Relaxed structures from a DFT study of CH3CH adsorbed on Co/Si-terminated CoSi2(110)

They can include metastable forms and reference structures, such as a clean host or a free molecule. Learned potentials proposed many of the starting structures, and made any amorphous part.

A slab (C2Co30H4Si60), relaxed in rev-vdW-DF2 with the first 54 atoms held:
96
Lattice="11.3475 0 0 -3.7825 10.6985 0 0 0 25" pbc="T T F"
Co 0 0 6
Si 6.935 0.446 6
Si 9.456 1.337 6
Co 5.043 1.783 6
Si 0.63 2.229 6
Si 3.152 3.12 6
Co -1.261 3.566 6
Si 5.674 4.012 6
Si 8.195 4.904 6
Co 3.783 5.349 6
Si -0.63 5.795 6
Si 1.891 6.687 6
Co -2.522 7.132 6
Si 4.413 7.578 6
Si 6.935 8.47 6
Co 2.522 8.915 6
Si -1.891 9.361 6
Si 0.63 10.253 6
Si 1.261 0.446 7.891
Co 8.195 0.892 7.891
Si 3.783 1.337 7.891
Si 6.304 2.229 7.891
Co 1.891 2.675 7.891
Si 8.826 3.12 7.891
Si 0 4.012 7.891
Co 6.935 4.458 7.891
Si 2.522 4.904 7.891
Si 5.043 5.795 7.891
Co 0.63 6.241 7.891
Si 7.565 6.687 7.891
Si -1.261 7.578 7.891
Co 5.674 8.024 7.891
Si 1.261 8.47 7.891
Si 3.782 9.361 7.891
Co -0.63 9.807 7.891
Si 6.304 10.253 7.891
Co 0 0 9.783
Si 6.935 0.446 9.783
Si 9.456 1.337 9.783
Co 5.043 1.783 9.783
Si 0.63 2.229 9.783
Si 3.152 3.12 9.783
Co -1.261 3.566 9.783
Si 5.674 4.012 9.783
Si 8.195 4.904 9.783
Co 3.783 5.349 9.783
Si -0.63 5.795 9.783
Si 1.891 6.687 9.783
Co -2.522 7.132 9.783
Si 4.413 7.578 9.783
Si 6.935 8.47 9.783
Co 2.522 8.915 9.783
Si -1.891 9.361 9.783
Si 0.63 10.253 9.783
Co 6.931 4.465 11.616
Co 0.631 6.242 11.64
Co 5.677 8.019 11.614
Si 1.269 0.446 11.672
Co 8.197 0.887 11.66
Si 3.775 1.338 11.672
Si 6.306 2.232 11.71
Co 1.873 2.68 11.666
Si 8.819 3.118 11.708
Si -0.008 4.018 11.674
Si 2.532 4.911 11.692
Si 5.033 5.793 11.703
Si 7.574 6.691 11.703
Si -1.273 7.571 11.692
Si 1.267 8.465 11.674
Si 3.783 9.361 11.714
Co -0.614 9.803 11.665
Si 6.307 10.251 11.717
Co 4.985 1.808 13.527
Si 3.153 3.151 13.514
Co -1.239 3.625 13.527
Si 5.702 4.027 13.537
Si 8.158 4.889 13.537
Si -0.63 5.825 13.534
Si 1.881 6.65 13.537
Si 4.458 7.593 13.539
Si 6.9 8.45 13.54
Co 2.491 8.846 13.531
Si -1.88 9.331 13.518
Co -3.712 10.67 13.533
Si 6.91 0.445 13.568
Si 9.473 1.357 13.569
Si 0.572 2.21 13.553
Co 3.782 5.356 13.579
Co 8.824 7.13 13.579
Si 0.688 10.268 13.556
C 8.227 0.798 14.931
H 4.794 10.51 15.284
H 7.547 2.701 15.758
C 7.898 1.717 16.101
H 7.107 1.281 16.733
H 8.786 1.879 16.734

A slab (C2Co30H4Si60), relaxed in rev-vdW-DF2 with the first 54 atoms held:
96
Lattice="11.3475 0 0 -3.7825 10.6985 0 0 0 25" pbc="T T F"
Co 0 0 6
Si 6.935 0.446 6
Si 9.456 1.337 6
Co 5.043 1.783 6
Si 0.63 2.229 6
Si 3.152 3.12 6
Co -1.261 3.566 6
Si 5.674 4.012 6
Si 8.195 4.904 6
Co 3.783 5.349 6
Si -0.63 5.795 6
Si 1.891 6.687 6
Co -2.522 7.132 6
Si 4.413 7.578 6
Si 6.935 8.47 6
Co 2.522 8.915 6
Si -1.891 9.361 6
Si 0.63 10.253 6
Si 1.261 0.446 7.891
Co 8.195 0.892 7.891
Si 3.783 1.337 7.891
Si 6.304 2.229 7.891
Co 1.891 2.675 7.891
Si 8.826 3.12 7.891
Si 0 4.012 7.891
Co 6.935 4.458 7.891
Si 2.522 4.904 7.891
Si 5.043 5.795 7.891
Co 0.63 6.241 7.891
Si 7.565 6.687 7.891
Si -1.261 7.578 7.891
Co 5.674 8.024 7.891
Si 1.261 8.47 7.891
Si 3.782 9.361 7.891
Co -0.63 9.807 7.891
Si 6.304 10.253 7.891
Co 0 0 9.783
Si 6.935 0.446 9.783
Si 9.456 1.337 9.783
Co 5.043 1.783 9.783
Si 0.63 2.229 9.783
Si 3.152 3.12 9.783
Co -1.261 3.566 9.783
Si 5.674 4.012 9.783
Si 8.195 4.904 9.783
Co 3.783 5.349 9.783
Si -0.63 5.795 9.783
Si 1.891 6.687 9.783
Co -2.522 7.132 9.783
Si 4.413 7.578 9.783
Si 6.935 8.47 9.783
Co 2.522 8.915 9.783
Si -1.891 9.361 9.783
Si 0.63 10.253 9.783
Co 8.197 0.875 11.629
Co 1.903 2.684 11.607
Co 0.637 6.235 11.618
Co -0.664 9.817 11.635
Si 1.228 0.466 11.715
Si 3.787 1.339 11.694
Si 6.291 2.202 11.706
Si 8.84 3.117 11.687
Si -0.007 4.001 11.7
Co 6.929 4.438 11.661
Si 2.532 4.904 11.694
Si 5.037 5.79 11.686
Si 7.574 6.66 11.667
Si -1.252 7.582 11.672
Co 5.7 8.042 11.741
Si 1.242 8.478 11.685
Si 3.755 9.365 11.704
Si 6.325 10.269 11.714
Si 0.716 2.278 13.543
Si 5.635 4 13.505
Si 8.243 4.914 13.519
Si -0.618 5.783 13.524
Co -2.491 7.128 13.505
Si 4.299 7.543 13.45
Co 11.261 0.138 13.64
Si 6.945 0.457 13.55
Si 9.333 1.377 13.556
Co 5.029 1.761 13.573
Si 3.106 3.081 13.564
Co -1.249 3.533 13.582
Co 3.758 5.332 13.568
Si 1.837 6.674 13.553
Si 6.984 8.436 13.637
Co 2.459 8.923 13.566
Si -1.931 9.396 13.552
Si 0.542 10.238 13.553
C 6.488 9.613 14.976
H 5.398 9.758 15.037
H -3.138 9.38 16.299
C 7.156 9.696 16.331
H 10.91 0.024 16.732
H 6.627 9.052 17.057
